Relaxed surfaces of C4Si4N5Al5 (P3m1)

Miller indices refer to the conventional cell with roughly a = 3.1 Å, c = 22.7 Å. A slab's termination, or an adsorbate's site, needn't be the most stable one. Unless it was free, the lattice is the bulk crystal's, which may come from another functional.

A (11-20) slab (35 Al, 28 C, 35 N and 28 Si atoms), relaxed in r2SCAN+rVV10:
126
Lattice="5.3355 0 0 0 22.7174 0 0 0 23.1613" pbc="T T F"
C 1.824 2.497 6.974
C 3.578 4.998 6.966
C 0.003 7.511 6.955
N 1.811 9.863 6.994
N 3.606 12.384 6.973
N 0.055 14.942 6.973
N 1.848 17.481 6.975
N 3.643 20.02 6.978
C 0.082 22.703 6.977
Al 3.43 10.632 7.103
Al 5.188 13.199 7.133
Al 1.646 15.737 7.14
Al 3.439 18.276 7.144
Si 1.651 0.727 7.233
Si 3.406 3.227 7.217
Si 5.161 5.73 7.204
Si 1.604 8.198 7.202
Al 5.224 20.828 7.157
Al 2.671 13.092 8.436
Al 4.457 15.634 8.443
Al 0.911 18.17 8.444
Al 2.699 20.703 8.448
Si 4.492 0.58 8.46
C 4.495 2.488 8.492
Si 0.916 3.108 8.457
C 0.92 5.009 8.495
Si 2.687 5.607 8.455
C 2.694 7.512 8.508
Si 4.462 8.107 8.454
N 4.453 9.901 8.496
Al 0.879 10.58 8.45
N 0.902 12.428 8.484
N 2.694 14.951 8.48
N 4.483 17.491 8.485
N 0.935 20.029 8.485
C 2.733 22.688 8.488
C 1.793 2.502 10.036
C 3.559 5.017 10.039
C 5.331 7.535 10.042
N 1.771 9.918 10.038
Al 3.553 10.585 10.045
N 3.558 12.442 10.035
Al 0.004 13.111 10.047
N 0.011 14.972 10.034
Al 1.794 15.636 10.046
N 1.799 17.501 10.033
Al 3.581 18.167 10.05
N 3.585 20.03 10.036
C 0.029 22.701 10.037
Si 1.803 0.57 10.058
Si 3.568 3.095 10.057
Si 0 5.61 10.054
Si 1.771 8.116 10.051
Al 0.031 20.701 10.054
Si 4.479 0.56 11.581
C 4.473 2.491 11.581
Si 0.914 3.085 11.581
C 0.905 5.009 11.581
Si 2.681 5.602 11.581
C 2.674 7.53 11.581
Si 4.453 8.11 11.581
N 4.444 9.916 11.581
Al 0.89 10.58 11.581
N 0.895 12.438 11.581
Al 2.678 13.106 11.581
N 2.684 14.968 11.581
Al 4.466 15.634 11.581
N 4.473 17.496 11.581
Al 0.919 18.16 11.581
N 0.924 20.023 11.581
Al 2.703 20.698 11.581
C 2.705 22.696 11.581
Si 1.803 0.57 13.103
C 1.793 2.502 13.125
Si 3.568 3.095 13.104
C 3.559 5.017 13.122
Si 0 5.61 13.107
C 5.331 7.535 13.119
Si 1.771 8.116 13.11
N 1.771 9.918 13.124
Al 3.553 10.585 13.116
N 3.558 12.442 13.126
Al 0.004 13.111 13.114
N 0.011 14.972 13.127
Al 1.794 15.636 13.115
N 1.799 17.501 13.129
Al 3.581 18.167 13.112
N 3.585 20.03 13.126
Al 0.031 20.701 13.107
C 0.029 22.701 13.124
Si 4.492 0.58 14.702
C 4.495 2.488 14.669
Si 0.916 3.108 14.705
C 0.92 5.009 14.667
Si 2.687 5.607 14.707
C 2.694 7.512 14.653
Si 4.462 8.107 14.707
N 4.453 9.901 14.665
Al 0.879 10.58 14.711
N 0.902 12.428 14.677
Al 2.671 13.092 14.725
N 2.694 14.951 14.681
Al 4.457 15.634 14.718
N 4.483 17.491 14.676
Al 0.911 18.17 14.717
N 0.935 20.029 14.677
Al 2.699 20.703 14.713
C 2.733 22.688 14.674
Si 1.651 0.727 15.929
Si 3.406 3.227 15.944
Si 5.161 5.73 15.957
Si 1.604 8.198 15.959
Al 5.188 13.199 16.028
Al 1.646 15.737 16.021
Al 3.439 18.276 16.018
Al 5.224 20.828 16.005
Al 3.43 10.632 16.058
C 1.824 2.497 16.187
C 3.578 4.998 16.195
C 0.003 7.511 16.206
N 1.811 9.863 16.167
N 3.606 12.384 16.188
N 0.055 14.942 16.188
N 1.848 17.481 16.186
N 3.643 20.02 16.183
C 0.082 22.703 16.184

A (11-20) slab (55 Al, 44 C, 55 N and 44 Si atoms), relaxed in r2SCAN+rVV10 with the first 90 atoms held:
198
Lattice="5.3355 0 0 0 22.7174 0 0 0 29.3222" pbc="T T F"
Si 4.446 0.569 11.581
C 4.446 2.509 11.581
Si 0.889 3.087 11.581
C 0.889 5.026 11.581
Si 2.668 5.603 11.581
C 2.668 7.545 11.581
Si 4.446 8.118 11.581
N 4.446 9.927 11.581
Al 0.889 10.596 11.581
N 0.889 12.449 11.581
Al 2.668 13.127 11.581
N 2.668 14.981 11.581
Al 4.446 15.658 11.581
N 4.446 17.512 11.581
Al 0.889 18.189 11.581
N 0.889 20.042 11.581
Al 2.668 20.724 11.581
C 2.668 22.715 11.581
Si 1.778 0.569 13.121
C 1.778 2.509 13.121
Si 3.557 3.087 13.121
C 3.557 5.026 13.121
Si 0 5.603 13.121
C 0 7.545 13.121
Si 1.778 8.118 13.121
N 1.778 9.927 13.121
Al 3.557 10.596 13.121
N 3.557 12.449 13.121
Al 0 13.127 13.121
N 0 14.981 13.121
Al 1.778 15.658 13.121
N 1.778 17.512 13.121
Al 3.557 18.189 13.121
N 3.557 20.042 13.121
Al 0 20.724 13.121
C 0 22.715 13.121
Si 4.446 0.569 14.661
C 4.446 2.509 14.661
Si 0.889 3.087 14.661
C 0.889 5.026 14.661
Si 2.668 5.603 14.661
C 2.668 7.545 14.661
Si 4.446 8.118 14.661
N 4.446 9.927 14.661
Al 0.889 10.596 14.661
N 0.889 12.449 14.661
Al 2.668 13.127 14.661
N 2.668 14.981 14.661
Al 4.446 15.658 14.661
N 4.446 17.512 14.661
Al 0.889 18.189 14.661
N 0.889 20.042 14.661
Al 2.668 20.724 14.661
C 2.668 22.715 14.661
Si 1.778 0.569 16.201
C 1.778 2.509 16.201
Si 3.557 3.087 16.201
C 3.557 5.026 16.201
Si 0 5.603 16.201
C 0 7.545 16.201
Si 1.778 8.118 16.201
N 1.778 9.927 16.201
Al 3.557 10.596 16.201
N 3.557 12.449 16.201
Al 0 13.127 16.201
N 0 14.981 16.201
Al 1.778 15.658 16.201
N 1.778 17.512 16.201
Al 3.557 18.189 16.201
N 3.557 20.042 16.201
Al 0 20.724 16.201
C 0 22.715 16.201
Si 4.446 0.569 17.742
C 4.446 2.509 17.742
Si 0.889 3.087 17.742
C 0.889 5.026 17.742
Si 2.668 5.603 17.742
C 2.668 7.545 17.742
Si 4.446 8.118 17.742
N 4.446 9.927 17.742
Al 0.889 10.596 17.742
N 0.889 12.449 17.742
Al 2.668 13.127 17.742
N 2.668 14.981 17.742
Al 4.446 15.658 17.742
N 4.446 17.512 17.742
Al 0.889 18.189 17.742
N 0.889 20.042 17.742
Al 2.668 20.724 17.742
C 2.668 22.715 17.742
C 0.056 0.004 6.969
C 1.803 2.515 6.973
C 3.564 5.014 6.966
C 5.329 7.525 6.958
N 1.804 9.875 6.997
N 3.595 12.396 6.978
N 0.037 14.956 6.977
N 1.825 17.496 6.978
N 3.617 20.037 6.979
Al 3.423 10.644 7.104
Al 5.176 13.213 7.137
Al 1.628 15.753 7.144
Al 3.415 18.294 7.146
Si 1.625 0.742 7.227
Si 3.387 3.24 7.214
Si 5.148 5.741 7.202
Si 1.596 8.21 7.2
Al 5.198 20.846 7.155
Al 2.66 13.107 8.439
Al 4.438 15.65 8.446
Al 0.886 18.188 8.446
Al 2.671 20.721 8.448
Si 4.468 0.594 8.457
C 4.475 2.504 8.49
Si 0.896 3.121 8.457
C 0.906 5.024 8.494
Si 2.673 5.62 8.456
C 2.685 7.525 8.508
Si 4.453 8.12 8.456
N 4.447 9.914 8.498
Al 0.873 10.594 8.452
N 0.892 12.441 8.487
N 2.676 14.966 8.483
N 4.459 17.507 8.487
N 0.907 20.046 8.484
C 2.707 22.705 8.483
C 5.334 0 10.034
C 1.771 2.515 10.036
C 3.546 5.029 10.04
C 5.324 7.547 10.045
N 1.768 9.93 10.04
Al 3.549 10.598 10.046
N 3.549 12.455 10.039
Al 5.329 13.127 10.049
N 5.329 14.987 10.038
Al 1.775 15.654 10.048
N 1.774 17.518 10.036
N 3.554 20.048 10.038
Si 1.775 0.582 10.056
Si 3.548 3.105 10.057
Si 5.324 5.619 10.055
Si 1.766 8.127 10.053
Al 3.555 18.186 10.052
Al 0 20.719 10.054
C 5.334 0 19.288
Si 1.775 0.582 19.266
C 1.771 2.515 19.287
Si 3.548 3.105 19.265
C 3.546 5.029 19.282
Si 5.324 5.619 19.267
C 5.324 7.547 19.277
Si 1.766 8.127 19.269
N 1.768 9.93 19.282
Al 3.549 10.598 19.276
N 3.549 12.455 19.283
Al 5.329 13.127 19.273
N 5.329 14.987 19.284
Al 1.775 15.654 19.274
N 1.774 17.518 19.286
Al 3.555 18.186 19.271
N 3.554 20.048 19.285
Al 0 20.719 19.268
C 4.475 2.504 20.832
C 0.906 5.024 20.828
C 2.685 7.525 20.814
N 4.447 9.914 20.824
N 0.892 12.441 20.836
N 2.676 14.966 20.839
N 4.459 17.507 20.835
N 0.907 20.046 20.838
C 2.707 22.705 20.839
Si 4.468 0.594 20.865
Si 0.896 3.121 20.865
Si 2.673 5.62 20.867
Si 4.453 8.12 20.866
Al 0.873 10.594 20.87
Al 2.66 13.107 20.883
Al 4.438 15.65 20.877
Al 0.886 18.188 20.877
Al 2.671 20.721 20.874
Si 1.625 0.742 22.095
Si 3.387 3.24 22.108
Si 5.148 5.741 22.12
Si 1.596 8.21 22.122
Al 3.423 10.644 22.218
Al 5.176 13.213 22.185
Al 1.628 15.753 22.179
Al 3.415 18.294 22.176
Al 5.198 20.846 22.167
C 1.803 2.515 22.349
N 1.804 9.875 22.326
N 3.595 12.396 22.344
N 0.037 14.956 22.345
N 1.825 17.496 22.344
N 3.617 20.037 22.344
C 0.056 0.004 22.353
C 3.564 5.014 22.356
C 5.329 7.525 22.364
